Relaxed surfaces of CaPdSb (Pnma)

Miller indices refer to the conventional cell with roughly a = 7.4 Å, b = 4.6 Å, c = 7.9 Å. A slab's termination, or an adsorbate's site, needn't be the most stable one. Unless it was free, the lattice is the bulk crystal's, which may come from another functional.

A (101) slab with COH3 added as an adsorbate (1 C, 16 Ca, 3 H, 1 O, 16 Pd and 16 Sb atoms), relaxed in RPBE with the first 24 atoms held:
53
Lattice="9.4265 0 0 0 11.0323 0 0 0 23.8407" pbc="T T F"
Sb 3.535 2.449 6.31
Sb 8.248 2.449 6.31
Ca 1.178 4.663 6.371
Ca 5.892 4.663 6.371
Ca 3.535 10.205 6.421
Ca 8.248 10.205 6.421
Pd 1.178 8.047 6.875
Pd 5.892 8.047 6.875
Sb 3.535 6.858 7.117
Sb 8.248 6.858 7.117
Pd 1.178 1.568 7.333
Pd 5.892 1.568 7.333
Pd 3.535 4.425 8.494
Pd 8.248 4.425 8.494
Sb 1.178 10.124 8.576
Sb 5.892 10.124 8.576
Pd 3.535 8.912 9.372
Pd 8.248 8.912 9.372
Ca 3.535 1.224 9.537
Ca 8.248 1.224 9.537
Sb 1.178 3.434 9.5
Sb 5.892 3.434 9.5
Ca 1.178 6.716 9.579
Ca 5.892 6.716 9.579
Ca 3.534 4.387 11.67
Ca 8.248 4.313 11.774
Sb 3.535 7.613 11.8
Sb 8.248 7.616 11.839
Ca 1.142 9.836 11.828
Ca 5.928 9.837 11.828
Pd 1.164 2.174 12.105
Pd 5.904 2.177 12.108
Sb 3.534 0.84 12.625
Pd 1.174 6.609 12.815
Pd 5.895 6.609 12.814
Sb 8.247 0.927 12.94
Pd 3.534 9.402 13.947
Pd 8.249 9.433 14.03
Pd 3.537 3.078 14.15
Sb 1.149 4.202 14.196
Sb 5.923 4.204 14.198
Pd 8.248 2.991 14.583
Ca 3.535 6.353 14.938
Ca 8.249 6.362 14.981
Sb 1.182 8.544 15.012
Sb 5.887 8.546 15.01
Ca 1.63 0.817 15.209
Ca 5.433 0.818 15.213
O 3.53 1.014 16.474
C 3.538 1.383 17.844
H 4.455 1.94 18.126
H 2.689 2.048 18.106
H 3.479 0.496 18.505

A (101) slab (16 Ca, 16 Pd and 16 Sb atoms), relaxed in RPBE with the first 24 atoms held:
48
Lattice="9.4265 0 0 0 11.0323 0 0 0 23.8407" pbc="T T F"
Sb 3.535 2.449 6.31
Sb 8.248 2.449 6.31
Ca 1.178 4.663 6.371
Ca 5.892 4.663 6.371
Ca 3.535 10.205 6.421
Ca 8.248 10.205 6.421
Pd 1.178 8.047 6.875
Pd 5.892 8.047 6.875
Sb 3.535 6.858 7.117
Sb 8.248 6.858 7.117
Pd 1.178 1.568 7.333
Pd 5.892 1.568 7.333
Pd 3.535 4.425 8.494
Pd 8.248 4.425 8.494
Sb 1.178 10.124 8.576
Sb 5.892 10.124 8.576
Pd 3.535 8.912 9.372
Pd 8.248 8.912 9.372
Ca 3.535 1.224 9.537
Ca 8.248 1.224 9.537
Sb 1.178 3.434 9.5
Sb 5.892 3.434 9.5
Ca 1.178 6.716 9.579
Ca 5.892 6.716 9.579
Ca 3.534 4.308 11.762
Ca 8.247 4.301 11.768
Sb 3.534 7.591 11.835
Sb 8.247 7.59 11.843
Ca 1.176 9.805 11.806
Ca 5.892 9.805 11.806
Pd 1.18 2.104 11.948
Pd 5.887 2.103 11.948
Sb 3.533 0.883 12.768
Sb 8.246 0.902 12.771
Pd 1.181 6.61 12.858
Pd 5.888 6.61 12.858
Pd 3.534 9.444 14.014
Pd 8.247 9.452 14.012
Sb 1.181 4.166 14.21
Sb 5.887 4.166 14.21
Pd 3.534 2.959 14.465
Pd 8.247 2.985 14.485
Ca 1.179 0.828 14.922
Ca 5.885 0.828 14.924
Ca 3.534 6.351 14.982
Ca 8.247 6.355 14.977
Sb 1.177 8.568 15.045
Sb 5.89 8.568 15.046
